Relaxed structures from a DFT study of interstitial Cr at the 90° Shockley partial in Si (Fd-3m)

They can include metastable forms and reference structures, such as a clean host or a free molecule. Learned potentials proposed many of the starting structures, and made any amorphous part.

The defect in the dipole's cell (CrSi576, charge +2, net moment 4.1 μB), relaxed in r2SCAN:
577
Lattice="18.8433 -18.9121 -0.0004 21.0148 18.9121 -0.0003 0 0 15.3992" pbc="T T T"
Si 16.455 -12.985 0.05
Si 23.08 -12.993 0.046
Si 18.671 -12.201 0.042
Si 25.255 -12.161 0.038
Si 11.928 -9.844 0.034
Si 18.635 -9.84 -0.001
Si 14.167 -9.045 0.001
Si 9.705 -5.786 0.049
Si 30.72 5.804 0.044
Si 26.257 9.059 0.001
Si 28.495 9.86 0.033
Si 15.171 12.169 0.035
Si 21.756 12.213 0.042
Si 17.345 13.003 0.045
Si 21.006 -16.152 0.106
Si 16.559 -15.345 0.094
Si 7.475 -6.653 0.054
Si 9.694 -3.371 0.07
Si 31.796 -2.878 0.122
Si 5.068 -2.749 0.113
Si 35.361 2.763 0.107
Si 8.646 2.895 0.13
Si 30.734 3.39 0.062
Si 4.341 3.566 0.105
Si 32.951 6.67 0.051
Si 23.971 12.998 0.051
Si 17.243 15.356 0.103
Si 23.871 15.359 0.097
Si 19.421 16.164 0.106
Si 37.95 -0.39 0.195
Si 2.482 0.403 0.198
Si 4.738 -0.393 0.265
Si 35.696 0.408 0.256
Si 31.369 -0.595 0.502
Si 9.088 0.617 0.535
Si 29.107 -0.599 1.39
Si 11.358 0.627 1.424
Si 28.701 -2.913 1.7
Si 15.74 -0.395 1.688
Si 22.407 -0.383 1.749
Si 18.002 0.397 1.749
Si 24.671 0.415 1.665
Si 26.416 -3.579 1.802
Si 13.144 -3.472 1.824
Si 19.879 -3.544 1.82
Si 15.444 -2.741 1.817
Si 22.11 -2.731 1.795
Si 18.284 2.746 1.812
Si 24.974 2.76 1.816
Si 11.775 2.909 1.783
Si 27.275 3.486 1.815
Si 13.989 3.595 1.8
Si 20.52 3.552 1.822
Si 14.053 5.934 1.841
Si 15.29 -9.836 1.93
Si 21.943 -9.843 1.918
Si 28.519 -9.8 1.864
Si 17.522 -9.055 1.918
Si 24.143 -9.041 1.907
Si 30.742 -6.788 1.86
Si 17.551 -6.692 1.875
Si 24.16 -6.694 1.861
Si 13.082 -5.853 1.879
Si 19.783 -5.904 1.863
Si 26.369 -5.923 1.85
Si 20.631 5.912 1.864
Si 27.342 5.869 1.879
Si 16.258 6.703 1.863
Si 22.863 6.702 1.873
Si 9.684 6.796 1.86
Si 16.283 9.048 1.905
Si 22.9 9.066 1.917
Si 11.903 9.807 1.866
Si 25.131 9.849 1.929
Si 18.479 9.854 1.916
Si 17.694 -16.14 2.028
Si 19.894 -15.349 2.022
Si 13.092 -13.01 1.982
Si 19.784 -12.992 1.973
Si 15.319 -12.206 1.969
Si 21.983 -12.2 1.965
Si 10.814 -9.022 1.96
Si 10.825 -6.618 1.962
Si 32.921 -5.981 1.966
Si 6.319 -5.886 1.984
Si 32.86 -3.65 2.039
Si 6.245 -3.514 2.024
Si 34.991 -2.754 2.038
Si 8.465 -2.649 2.031
Si 31.965 2.671 2.021
Si 5.437 2.767 2.041
Si 34.187 3.531 2.019
Si 7.567 3.658 2.043
Si 7.505 5.99 1.97
Si 29.6 6.635 1.958
Si 29.61 9.039 1.959
Si 18.443 12.209 1.963
Si 25.108 12.22 1.97
Si 20.642 13.004 1.972
Si 20.534 15.361 2.023
Si 22.733 16.152 2.03
Si 1.411 -0.399 2.117
Si 39.019 0.412 2.115
Si 34.633 -0.407 2.205
Si 5.805 0.42 2.213
Si 8.085 -0.313 2.395
Si 32.358 0.336 2.37
Si 12.372 -0.305 3.418
Si 28.088 0.373 3.379
Si 25.703 -0.366 3.592
Si 14.665 0.406 3.588
Si 29.674 -3.753 3.736
Si 23.089 -3.579 3.745
Si 16.544 -3.538 3.749
Si 25.265 -2.77 3.722
Si 18.804 -2.749 3.746
Si 12.022 -2.646 3.741
Cr 27.588 -2.081 3.74
Si 19.077 -0.398 3.68
Si 21.332 0.413 3.679
Si 14.996 2.749 3.717
Si 28.414 2.702 3.748
Si 21.607 2.764 3.744
Si 17.218 3.54 3.74
Si 23.868 3.553 3.746
Si 10.772 3.756 3.733
Si 18.629 -9.846 3.849
Si 25.222 -9.827 3.838
Si 20.844 -9.061 3.839
Si 27.421 -9.057 3.791
Si 14.194 -6.665 3.809
Si 20.86 -6.705 3.797
Si 27.421 -6.737 3.773
Si 29.637 -6.06 3.774
Si 16.448 -5.901 3.795
Si 23.078 -5.929 3.787
Si 17.324 5.897 3.783
Si 23.972 5.916 3.793
Si 10.778 6.061 3.774
Si 12.998 6.737 3.77
Si 19.538 6.7 3.793
Si 26.226 6.68 3.806
Si 13.003 9.057 3.791
Si 19.572 9.059 3.836
Si 26.257 9.061 3.85
Si 15.2 9.834 3.835
Si 21.787 9.852 3.847
Si 16.557 -15.347 3.945
Si 16.452 -12.987 3.9
Si 23.08 -12.993 3.897
Si 18.668 -12.205 3.892
Si 25.254 -12.162 3.888
Si 11.929 -9.843 3.884
Si 14.168 -9.045 3.851
Si 7.475 -6.653 3.904
Si 9.705 -5.786 3.899
Si 9.694 -3.371 3.92
Si 30.75 3.397 3.917
Si 30.723 5.811 3.896
Si 32.954 6.672 3.902
Si 28.495 9.86 3.883
Si 15.173 12.168 3.885
Si 21.755 12.213 3.891
Si 17.346 13.003 3.894
Si 23.971 12.999 3.9
Si 23.871 15.359 3.946
Si 21.006 -16.152 3.956
Si 31.789 -2.866 3.978
Si 5.068 -2.749 3.962
Si 37.948 -0.391 4.046
Si 2.482 0.403 4.048
Si 35.359 2.762 3.958
Si 8.646 2.895 3.98
Si 4.341 3.566 3.955
Si 17.244 15.356 3.952
Si 19.421 16.164 3.955
Si 4.739 -0.393 4.115
Si 35.692 0.408 4.11
Si 31.353 -0.588 4.359
Si 9.089 0.617 4.385
Si 29.101 -0.603 5.296
Si 11.358 0.628 5.274
Si 15.741 -0.395 5.538
Si 22.399 -0.384 5.6
Si 18.002 0.396 5.599
Si 24.656 0.415 5.556
Si 11.775 2.909 5.633
Si 13.989 3.595 5.649
Si 28.519 -9.8 5.716
Si 30.744 -6.789 5.708
Si 17.55 -6.693 5.727
Si 24.159 -6.697 5.721
Si 13.082 -5.853 5.73
Si 19.782 -5.904 5.72
Si 26.368 -5.928 5.687
Si 26.426 -3.587 5.66
Si 13.144 -3.472 5.674
Si 19.877 -3.544 5.681
Si 28.72 -2.934 5.735
Si 15.444 -2.741 5.668
Si 22.108 -2.732 5.685
Si 18.284 2.746 5.661
Si 24.97 2.761 5.667
Si 27.27 3.492 5.682
Si 20.519 3.552 5.673
Si 14.053 5.934 5.691
Si 20.631 5.912 5.714
Si 27.34 5.873 5.728
Si 16.259 6.703 5.712
Si 22.863 6.703 5.723
Si 9.685 6.796 5.71
Si 11.904 9.805 5.712
Si 13.091 -13.011 5.834
Si 19.783 -12.993 5.824
Si 15.318 -12.207 5.82
Si 21.982 -12.201 5.816
Si 15.29 -9.836 5.781
Si 21.942 -9.846 5.77
Si 17.521 -9.056 5.769
Si 10.814 -9.022 5.81
Si 24.141 -9.043 5.759
Si 10.825 -6.618 5.812
Si 32.921 -5.981 5.814
Si 6.319 -5.886 5.834
Si 7.506 5.989 5.819
Si 29.598 6.635 5.81
Si 16.283 9.048 5.755
Si 29.61 9.039 5.81
Si 22.899 9.066 5.767
Si 25.131 9.849 5.779
Si 18.479 9.854 5.766
Si 18.443 12.209 5.813
Si 25.107 12.22 5.819
Si 20.642 13.004 5.822
Si 17.694 -16.141 5.878
Si 19.893 -15.35 5.873
Si 32.862 -3.649 5.89
Si 6.245 -3.514 5.874
Si 34.991 -2.755 5.887
Si 8.465 -2.649 5.881
Si 31.966 2.669 5.882
Si 5.437 2.767 5.89
Si 34.187 3.531 5.871
Si 7.567 3.658 5.892
Si 20.535 15.36 5.872
Si 22.733 16.152 5.879
Si 1.411 -0.399 5.966
Si 39.019 0.411 5.965
Si 34.623 -0.409 6.056
Si 5.806 0.42 6.063
Si 8.085 -0.313 6.245
Si 32.343 0.331 6.235
Si 12.372 -0.304 7.268
Si 28.034 0.322 7.273
Si 25.746 -0.39 7.444
Si 14.666 0.406 7.439
Si 19.075 -0.398 7.532
Si 21.33 0.411 7.534
Si 27.418 -9.053 7.641
Si 20.878 -6.691 7.647
Si 27.417 -6.732 7.624
Si 29.645 -6.089 7.629
Si 16.446 -5.902 7.647
Si 23.093 -5.889 7.639
Si 16.542 -3.539 7.601
Si 23.2 -3.533 7.595
Si 18.8 -2.749 7.602
Si 25.421 -2.729 7.573
Si 12.022 -2.646 7.591
Si 14.997 2.749 7.566
Si 28.403 2.664 7.59
Si 21.607 2.763 7.594
Si 17.218 3.539 7.59
Si 23.867 3.554 7.599
Si 10.772 3.757 7.583
Si 17.325 5.896 7.633
Si 23.971 5.917 7.643
Si 10.778 6.061 7.624
Si 12.998 6.738 7.619
Si 19.538 6.7 7.643
Si 13.003 9.059 7.64
Si 23.08 -12.994 7.747
Si 18.67 -12.202 7.742
Si 25.254 -12.163 7.738
Si 11.928 -9.845 7.734
Si 18.634 -9.841 7.699
Si 25.222 -9.83 7.689
Si 20.85 -9.05 7.689
Si 14.166 -9.046 7.702
Si 14.193 -6.666 7.66
Si 9.705 -5.786 7.749
Si 29.693 -3.79 7.668
Si 30.719 5.803 7.747
Si 26.225 6.681 7.658
Si 19.573 9.059 7.686
Si 26.256 9.061 7.7
Si 15.199 9.834 7.684
Si 21.787 9.852 7.696
Si 28.495 9.861 7.734
Si 15.172 12.169 7.735
Si 21.756 12.213 7.741
Si 17.345 13.002 7.744
Si 23.971 12.999 7.75
Si 21.006 -16.153 7.806
Si 16.558 -15.346 7.795
Si 16.454 -12.986 7.75
Si 7.475 -6.653 7.754
Si 9.694 -3.371 7.77
Si 31.802 -2.877 7.834
Si 5.068 -2.749 7.812
Si 35.36 2.762 7.809
Si 8.646 2.895 7.83
Si 30.733 3.388 7.768
Si 4.341 3.565 7.805
Si 32.95 6.669 7.752
Si 17.245 15.355 7.802
Si 23.871 15.359 7.796
Si 19.422 16.163 7.804
Si 37.946 -0.392 7.895
Si 2.483 0.402 7.897
Si 4.739 -0.393 7.964
Si 35.689 0.406 7.959
Si 31.335 -0.603 8.224
Si 9.089 0.617 8.235
Si 29.067 -0.613 9.117
Si 11.358 0.628 9.123
Si 15.74 -0.395 9.389
Si 22.411 -0.384 9.45
Si 24.671 0.412 9.392
Si 26.365 -5.926 9.544
Si 26.428 -3.589 9.505
Si 13.144 -3.472 9.524
Si 19.897 -3.54 9.525
Si 28.637 -2.887 9.504
Si 15.443 -2.74 9.52
Si 22.133 -2.733 9.515
Si 18.002 0.397 9.451
Si 18.284 2.746 9.512
Si 24.973 2.756 9.516
Si 11.775 2.91 9.483
Si 27.274 3.488 9.522
Si 13.989 3.595 9.498
Si 20.52 3.552 9.523
Si 14.054 5.933 9.54
Si 15.292 -9.835 9.63
Si 21.943 -9.845 9.619
Si 28.518 -9.799 9.565
Si 17.523 -9.054 9.618
Si 24.139 -9.041 9.608
Si 30.746 -6.801 9.568
Si 17.555 -6.69 9.576
Si 24.16 -6.697 9.567
Si 13.082 -5.853 9.58
Si 19.788 -5.9 9.567
Si 20.631 5.912 9.564
Si 27.34 5.868 9.577
Si 16.259 6.703 9.561
Si 22.863 6.703 9.573
Si 9.684 6.797 9.56
Si 16.283 9.047 9.604
Si 22.899 9.067 9.617
Si 11.906 9.797 9.567
Si 25.13 9.849 9.629
Si 18.479 9.854 9.615
Si 17.694 -16.141 9.727
Si 19.893 -15.349 9.722
Si 13.091 -13.012 9.683
Si 19.784 -12.993 9.673
Si 15.318 -12.206 9.669
Si 21.982 -12.2 9.665
Si 10.813 -9.022 9.66
Si 10.825 -6.618 9.662
Si 32.921 -5.983 9.665
Si 6.318 -5.886 9.684
Si 32.872 -3.652 9.746
Si 6.244 -3.514 9.724
Si 34.998 -2.755 9.739
Si 8.465 -2.649 9.731
Si 31.962 2.664 9.727
Si 5.437 2.766 9.74
Si 34.184 3.529 9.72
Si 7.567 3.658 9.742
Si 7.505 5.989 9.67
Si 29.597 6.634 9.66
Si 29.609 9.038 9.659
Si 18.444 12.209 9.662
Si 25.107 12.22 9.669
Si 20.642 13.003 9.672
Si 20.535 15.36 9.722
Si 22.733 16.152 9.729
Si 1.412 -0.4 9.815
Si 39.02 0.411 9.812
Si 34.624 -0.409 9.908
Si 5.805 0.42 9.913
Si 8.085 -0.313 10.094
Si 32.343 0.327 10.083
Si 12.371 -0.304 11.118
Si 28.048 0.322 11.112
Si 25.755 -0.392 11.286
Si 14.665 0.407 11.288
Si 29.659 -3.75 11.435
Si 16.549 -3.537 11.448
Si 23.199 -3.53 11.443
Si 18.811 -2.749 11.446
Si 25.419 -2.734 11.419
Si 12.02 -2.646 11.44
Si 19.08 -0.398 11.381
Si 21.335 0.412 11.38
Si 14.996 2.75 11.417
Si 28.403 2.662 11.436
Si 21.609 2.763 11.444
Si 17.218 3.54 11.44
Si 23.869 3.553 11.446
Si 10.771 3.757 11.434
Si 18.635 -9.84 11.548
Si 25.223 -9.827 11.537
Si 27.42 -9.052 11.491
Si 20.85 -9.049 11.538
Si 14.195 -6.665 11.509
Si 20.88 -6.69 11.496
Si 27.423 -6.732 11.472
Si 29.642 -6.055 11.471
Si 16.449 -5.9 11.495
Si 23.095 -5.886 11.485
Si 17.324 5.897 11.483
Si 23.972 5.915 11.493
Si 10.777 6.063 11.474
Si 12.999 6.733 11.47
Si 19.538 6.7 11.493
Si 26.225 6.68 11.506
Si 13.006 9.051 11.492
Si 19.572 9.059 11.536
Si 26.256 9.06 11.55
Si 15.201 9.832 11.534
Si 21.787 9.851 11.547
Si 16.558 -15.345 11.644
Si 16.455 -12.985 11.6
Si 23.08 -12.993 11.596
Si 18.671 -12.201 11.592
Si 25.254 -12.161 11.588
Si 11.929 -9.845 11.584
Si 14.167 -9.045 11.551
Si 7.474 -6.653 11.603
Si 9.704 -5.786 11.599
Si 9.693 -3.371 11.62
Si 30.731 3.388 11.614
Si 30.72 5.803 11.595
Si 32.95 6.669 11.601
Si 28.494 9.861 11.583
Si 15.174 12.166 11.584
Si 21.755 12.213 11.591
Si 17.346 13.001 11.594
Si 23.971 12.998 11.6
Si 23.87 15.359 11.646
Si 21.006 -16.152 11.655
Si 31.783 -2.882 11.675
Si 5.068 -2.749 11.662
Si 37.951 -0.391 11.742
Si 2.482 0.402 11.747
Si 35.361 2.763 11.657
Si 8.646 2.895 11.68
Si 4.34 3.566 11.654
Si 17.249 15.354 11.653
Si 19.425 16.163 11.656
Si 4.738 -0.393 11.814
Si 35.696 0.408 11.804
Si 31.342 -0.603 12.072
Si 9.088 0.617 12.085
Si 29.073 -0.609 12.963
Si 11.358 0.628 12.973
Si 15.741 -0.395 13.237
Si 24.675 0.413 13.232
Si 28.639 -2.887 13.315
Si 22.414 -0.383 13.298
Si 18.003 0.397 13.298
Si 11.774 2.909 13.333
Si 28.518 -9.797 13.415
Si 30.744 -6.797 13.401
Si 17.556 -6.689 13.425
Si 24.161 -6.696 13.413
Si 13.082 -5.853 13.429
Si 19.788 -5.899 13.415
Si 26.365 -5.925 13.39
Si 26.43 -3.588 13.351
Si 13.144 -3.472 13.372
Si 19.897 -3.54 13.375
Si 15.443 -2.74 13.365
Si 22.134 -2.732 13.362
Si 18.284 2.746 13.361
Si 24.975 2.757 13.364
Si 27.275 3.489 13.367
Si 13.989 3.595 13.35
Si 20.52 3.551 13.372
Si 14.053 5.933 13.392
Si 20.632 5.911 13.414
Si 27.34 5.869 13.426
Si 16.258 6.703 13.413
Si 22.864 6.702 13.423
Si 9.684 6.798 13.411
Si 11.905 9.8 13.411
Si 13.093 -13.01 13.531
Si 19.784 -12.993 13.523
Si 15.319 -12.205 13.518
Si 21.982 -12.2 13.514
Si 15.292 -9.834 13.48
Si 21.943 -9.845 13.467
Si 17.524 -9.053 13.468
Si 10.814 -9.022 13.509
Si 24.14 -9.04 13.456
Si 10.825 -6.618 13.511
Si 32.921 -5.984 13.513
Si 6.319 -5.886 13.534
Si 7.505 5.99 13.519
Si 29.597 6.634 13.508
Si 16.283 9.047 13.456
Si 29.61 9.038 13.509
Si 22.9 9.066 13.467
Si 25.131 9.848 13.48
Si 18.479 9.854 13.466
Si 18.443 12.209 13.513
Si 25.108 12.219 13.52
Si 20.642 13.003 13.522
Si 17.695 -16.14 13.577
Si 19.894 -15.349 13.572
Si 32.867 -3.653 13.581
Si 6.244 -3.514 13.574
Si 34.994 -2.755 13.585
Si 8.465 -2.649 13.581
Si 31.964 2.669 13.572
Si 5.437 2.767 13.59
Si 34.186 3.532 13.568
Si 7.567 3.658 13.592
Si 20.535 15.36 13.573
Si 22.734 16.152 13.58
Si 1.412 -0.399 13.665
Si 39.019 0.412 13.662
Si 34.635 -0.407 13.751
Si 5.805 0.42 13.763
Si 8.085 -0.313 13.944
Si 32.362 0.335 13.918
Si 12.371 -0.305 14.967
Si 28.054 0.327 14.953
Si 25.762 -0.386 15.127
Si 14.665 0.406 15.138
Si 29.688 -3.776 15.218
Si 19.078 -0.398 15.23
Si 21.334 0.411 15.227
Si 27.419 -9.049 15.343
Si 20.88 -6.69 15.344
Si 27.419 -6.726 15.321
Si 29.647 -6.076 15.317
Si 16.447 -5.901 15.343
Si 23.095 -5.887 15.331
Si 16.542 -3.538 15.296
Si 23.201 -3.531 15.29
Si 18.801 -2.749 15.29
Si 25.422 -2.724 15.264
Si 12.022 -2.646 15.29
Si 14.997 2.749 15.267
Si 28.406 2.666 15.283
Si 21.608 2.762 15.294
Si 17.218 3.539 15.289
Si 23.869 3.552 15.293
Si 10.772 3.756 15.283
Si 17.324 5.897 15.333
Si 23.972 5.915 15.344
Si 10.778 6.061 15.323
Si 12.997 6.739 15.321
Si 19.538 6.7 15.343
Si 13.002 9.059 15.341
Si 25.223 -9.827 15.386
Si 20.851 -9.049 15.387
Si 14.193 -6.665 15.358
Si 26.227 6.677 15.356
Si 19.573 9.059 15.386
Si 15.199 9.834 15.385
Si 21.787 9.851 15.397
